Relaxed structures from a DFT study of CH2CHCHC adsorbed on Si-terminated hexagonal MoSi2(10-11)

They can include metastable forms and reference structures, such as a clean host or a free molecule. Learned potentials proposed many of the starting structures, and made any amorphous part.

A slab (C4H4Mo18Si42), relaxed in rev-vdW-DF2 with the first 27 atoms held:
68
Lattice="10.3614 0 0 -1.1248 10.3002 0 0 0 22.5" pbc="T T F"
Si 4.466 0.665 6
Si 9.451 2.389 6.018
Si 7.545 4.098 6
Si 2.169 5.822 6.018
Si 0.262 7.532 6
Si 5.248 9.255 6.018
Si 1.502 1.751 6.596
Si 4.58 5.184 6.596
Si 7.659 8.617 6.596
Si 7.383 1.099 7.139
Mo 5.476 2.832 7.148
Si 0.1 4.532 7.139
Mo 8.555 6.265 7.148
Si 3.179 7.965 7.139
Mo 1.273 9.699 7.148
Mo 9.818 0.487 7.717
Mo 2.536 3.92 7.717
Mo 5.614 7.354 7.717
Si 3.408 1.566 8.296
Mo 8.417 3.292 8.287
Si 6.487 4.999 8.296
Mo 1.134 6.726 8.287
Si -0.796 8.433 8.296
Mo 4.213 10.159 8.287
Si 0.491 2.657 8.839
Si 3.57 6.09 8.839
Si 6.649 9.524 8.839
Si 7.544 7.246 9.334
Si 1.398 0.374 9.4
Si 6.367 2.106 9.412
Si 4.479 3.801 9.359
Si 9.434 5.545 9.415
Si 2.141 8.957 9.44
Si 8.759 1.461 10.047
Si 1.467 4.934 10.133
Si 4.541 8.344 10.088
Mo 2.349 2.585 10.544
Si 7.343 4.265 10.545
Mo 5.399 5.99 10.499
Mo 8.527 9.418 10.469
Si 4.287 0.797 10.558
Si 0.081 7.642 10.661
Mo 6.717 0.191 11.148
Mo 9.754 3.59 11.124
Mo 2.502 7.069 11.166
Mo 8.28 6.499 11.548
Mo 5.301 3.019 11.591
Mo 1.071 9.908 11.647
Si 3.449 4.651 11.799
Si 6.528 8.201 11.757
Si 0.217 1.17 11.861
Si 7.691 2.403 12.206
Si 3.543 9.246 12.285
Si 0.035 5.663 12.386
Si 1.242 3.229 12.738
Si 3.446 1.596 12.766
Si 6.4 5.134 12.781
Si 9.295 8.561 12.835
Si 4.655 6.951 12.879
Si 7.578 10.279 12.872
C 3.115 5.933 13.116
C 2.019 6.404 13.811
C 0.849 5.555 14.134
H 2.066 7.4 14.27
C 1.207 4.088 14.449
H 0.187 6.014 14.882
H 0.395 3.609 15.018
H 2.149 3.995 15.012

A slab (C4H4Mo18Si42), relaxed in rev-vdW-DF2 with the first 27 atoms held:
68
Lattice="10.3614 0 0 -1.1248 10.3002 0 0 0 22.5" pbc="T T F"
Si 4.466 0.665 6
Si 9.451 2.389 6.018
Si 7.545 4.098 6
Si 2.169 5.822 6.018
Si 0.262 7.532 6
Si 5.248 9.255 6.018
Si 1.502 1.751 6.596
Si 4.58 5.184 6.596
Si 7.659 8.617 6.596
Si 7.383 1.099 7.139
Mo 5.476 2.832 7.148
Si 0.1 4.532 7.139
Mo 8.555 6.265 7.148
Si 3.179 7.965 7.139
Mo 1.273 9.699 7.148
Mo 9.818 0.487 7.717
Mo 2.536 3.92 7.717
Mo 5.614 7.354 7.717
Si 3.408 1.566 8.296
Mo 8.417 3.292 8.287
Si 6.487 4.999 8.296
Mo 1.134 6.726 8.287
Si -0.796 8.433 8.296
Mo 4.213 10.159 8.287
Si 0.491 2.657 8.839
Si 3.57 6.09 8.839
Si 6.649 9.524 8.839
Si 1.4 0.363 9.375
Si 6.372 2.108 9.415
Si 4.472 3.793 9.376
Si 9.433 5.556 9.43
Si 7.544 7.243 9.384
Si 2.152 8.944 9.425
Si 8.774 1.463 10.038
Si 1.473 4.905 10.052
Si 4.562 8.322 10.051
Si 4.297 0.798 10.48
Mo 5.425 5.97 10.483
Mo 8.501 9.439 10.489
Mo 2.335 2.541 10.575
Si 7.368 4.264 10.609
Si 0.07 7.704 10.6
Mo 9.795 3.61 11.117
Mo 6.713 0.151 11.152
Mo 2.498 7.048 11.168
Mo 5.305 3.039 11.618
Mo 8.336 6.507 11.635
Mo 1.06 9.901 11.632
Si 0.319 1.264 11.808
Si 3.446 4.709 11.788
Si 6.408 8.091 11.813
Si 7.646 2.298 12.188
Si 3.486 9.228 12.215
Si 0.351 5.856 12.264
Si 3.617 1.455 12.712
Si 1.458 3.689 12.725
Si 6.311 5.161 12.835
Si 9.349 8.678 12.85
Si 7.519 10.282 12.838
Si 4.566 6.863 12.861
C 9.333 1.995 13.066
C 9.436 2.386 14.485
H 2.106 2.265 14.645
C 1.472 3.173 14.566
H 8.513 2.254 15.064
C 0.126 2.91 15.144
H 2.005 3.956 15.129
H -0.018 3.175 16.196

A slab (C4H4Mo18Si42), relaxed in rev-vdW-DF2 with the first 27 atoms held:
68
Lattice="10.3614 0 0 -1.1248 10.3002 0 0 0 22.5" pbc="T T F"
Si 4.466 0.665 6
Si 9.451 2.389 6.018
Si 7.545 4.098 6
Si 2.169 5.822 6.018
Si 0.262 7.532 6
Si 5.248 9.255 6.018
Si 1.502 1.751 6.596
Si 4.58 5.184 6.596
Si 7.659 8.617 6.596
Si 7.383 1.099 7.139
Mo 5.476 2.832 7.148
Si 0.1 4.532 7.139
Mo 8.555 6.265 7.148
Si 3.179 7.965 7.139
Mo 1.273 9.699 7.148
Mo 9.818 0.487 7.717
Mo 2.536 3.92 7.717
Mo 5.614 7.354 7.717
Si 3.408 1.566 8.296
Mo 8.417 3.292 8.287
Si 6.487 4.999 8.296
Mo 1.134 6.726 8.287
Si -0.796 8.433 8.296
Mo 4.213 10.159 8.287
Si 0.491 2.657 8.839
Si 3.57 6.09 8.839
Si 6.649 9.524 8.839
Si 1.389 0.371 9.391
Si 6.378 2.11 9.425
Si 4.479 3.797 9.364
Si 9.438 5.547 9.417
Si 7.548 7.232 9.375
Si 2.149 8.956 9.431
Si 1.481 4.895 10.028
Si 8.767 1.461 10.055
Si 4.559 8.34 10.077
Si 4.298 0.807 10.514
Mo 5.422 5.992 10.497
Mo 8.505 9.41 10.479
Mo 2.329 2.554 10.565
Si 7.351 4.279 10.581
Si 0.089 7.688 10.608
Mo 9.767 3.609 11.122
Mo 6.708 0.199 11.169
Mo 2.533 7.013 11.152
Mo 5.277 3.043 11.617
Mo 8.357 6.489 11.609
Mo 1.059 9.908 11.642
Si 0.25 1.224 11.803
Si 3.417 4.689 11.78
Si 6.528 8.184 11.788
Si 7.689 2.417 12.214
Si 0.322 5.765 12.207
Si 3.476 9.248 12.24
Si 3.504 1.554 12.72
Si 1.326 3.546 12.766
Si 6.337 5.134 12.846
Si 9.363 8.593 12.827
Si 8.777 0.02 12.864
Si 4.754 6.986 12.856
C 2.059 5.484 13.003
C 2.253 5.602 14.473
C 1.396 3.281 14.664
H 2.626 6.538 14.9
H 2.004 2.408 14.96
H 0.371 3.062 15.018
C 1.933 4.558 15.258
H 2.051 4.621 16.344

A slab (C4H4Mo18Si42), relaxed in rev-vdW-DF2 with the first 27 atoms held:
68
Lattice="10.3614 0 0 -1.1248 10.3002 0 0 0 22.5" pbc="T T F"
Si 4.466 0.665 6
Si 9.451 2.389 6.018
Si 7.545 4.098 6
Si 2.169 5.822 6.018
Si 0.262 7.532 6
Si 5.248 9.255 6.018
Si 1.502 1.751 6.596
Si 4.58 5.184 6.596
Si 7.659 8.617 6.596
Si 7.383 1.099 7.139
Mo 5.476 2.832 7.148
Si 0.1 4.532 7.139
Mo 8.555 6.265 7.148
Si 3.179 7.965 7.139
Mo 1.273 9.699 7.148
Mo 9.818 0.487 7.717
Mo 2.536 3.92 7.717
Mo 5.614 7.354 7.717
Si 3.408 1.566 8.296
Mo 8.417 3.292 8.287
Si 6.487 4.999 8.296
Mo 1.134 6.726 8.287
Si -0.796 8.433 8.296
Mo 4.213 10.159 8.287
Si 0.491 2.657 8.839
Si 3.57 6.09 8.839
Si 6.649 9.524 8.839
Si 1.386 0.387 9.365
Si 6.358 2.109 9.405
Si 4.478 3.798 9.372
Si 9.445 5.54 9.423
Si 7.544 7.211 9.385
Si 2.127 9 9.418
Si 8.763 1.449 10.016
Si 1.484 4.913 10.043
Si 4.52 8.338 10.135
Mo 2.369 2.592 10.49
Si 7.371 4.251 10.537
Mo 5.408 5.977 10.542
Mo 8.487 9.386 10.505
Si 4.273 0.817 10.601
Si 0.079 7.674 10.64
Mo 6.714 0.229 11.1
Mo 9.809 3.581 11.148
Mo 2.465 7.108 11.105
Mo 5.28 3.022 11.619
Mo 8.374 6.456 11.639
Mo 1.02 9.98 11.581
Si 6.497 8.248 11.703
Si 0.152 1.161 11.812
Si 3.404 4.696 11.819
Si 7.718 2.347 12.187
Si 0.368 5.65 12.271
Si 3.377 9.277 12.3
Si 3.276 1.728 12.819
Si 1.297 3.104 12.848
Si 6.618 4.862 12.832
Si 9.413 8.611 12.844
C 2.173 5.728 12.923
Si 7.572 10.288 12.904
Si 5.346 6.734 12.998
C 2.576 6.924 13.552
H 1.76 7.535 13.97
C 3.916 7.348 14.134
C 3.912 8.888 14.122
H 4.87 9.34 14.411
H 3.123 9.274 14.793
H 4.054 6.942 15.156

A slab (C4H4Mo18Si42), relaxed in rev-vdW-DF2 with the first 27 atoms held:
68
Lattice="10.3614 0 0 -1.1248 10.3002 0 0 0 22.5" pbc="T T F"
Si 4.466 0.665 6
Si 9.451 2.389 6.018
Si 7.545 4.098 6
Si 2.169 5.822 6.018
Si 0.262 7.532 6
Si 5.248 9.255 6.018
Si 1.502 1.751 6.596
Si 4.58 5.184 6.596
Si 7.659 8.617 6.596
Si 7.383 1.099 7.139
Mo 5.476 2.832 7.148
Si 0.1 4.532 7.139
Mo 8.555 6.265 7.148
Si 3.179 7.965 7.139
Mo 1.273 9.699 7.148
Mo 9.818 0.487 7.717
Mo 2.536 3.92 7.717
Mo 5.614 7.354 7.717
Si 3.408 1.566 8.296
Mo 8.417 3.292 8.287
Si 6.487 4.999 8.296
Mo 1.134 6.726 8.287
Si -0.796 8.433 8.296
Mo 4.213 10.159 8.287
Si 0.491 2.657 8.839
Si 3.57 6.09 8.839
Si 6.649 9.524 8.839
Si 4.466 3.814 9.34
Si 1.388 0.373 9.376
Si 6.376 2.096 9.426
Si 9.426 5.527 9.428
Si 7.543 7.228 9.377
Si 2.159 8.972 9.416
Si 8.776 1.48 10.08
Si 1.478 4.91 10.068
Si 4.566 8.339 10.078
Mo 2.387 2.56 10.494
Mo 5.415 5.976 10.479
Mo 8.497 9.419 10.475
Si 4.263 0.817 10.558
Si 0.056 7.696 10.574
Si 7.347 4.227 10.674
Mo 6.707 0.192 11.155
Mo 9.82 3.622 11.153
Mo 2.484 7.089 11.165
Mo 8.331 6.481 11.617
Mo 1.042 9.913 11.615
Mo 5.24 3.056 11.667
Si 3.364 4.766 11.809
Si 6.468 8.137 11.844
Si 0.244 1.252 11.864
Si 0.366 5.866 12.234
Si 3.456 9.277 12.226
Si 7.663 2.352 12.399
Si 1.487 3.513 12.807
Si 6.244 5.237 12.829
Si 4.527 6.919 12.832
Si 9.38 8.591 12.815
Si 7.613 10.254 12.821
Si 2.996 1.641 12.888
C 4.73 2.213 13.457
C 7.689 2.642 14.335
H 7.539 3.742 14.366
C 5.299 1.785 14.685
H 8.679 2.426 14.762
C 6.618 1.931 15.055
H 4.67 1.224 15.388
H 6.916 1.417 15.975
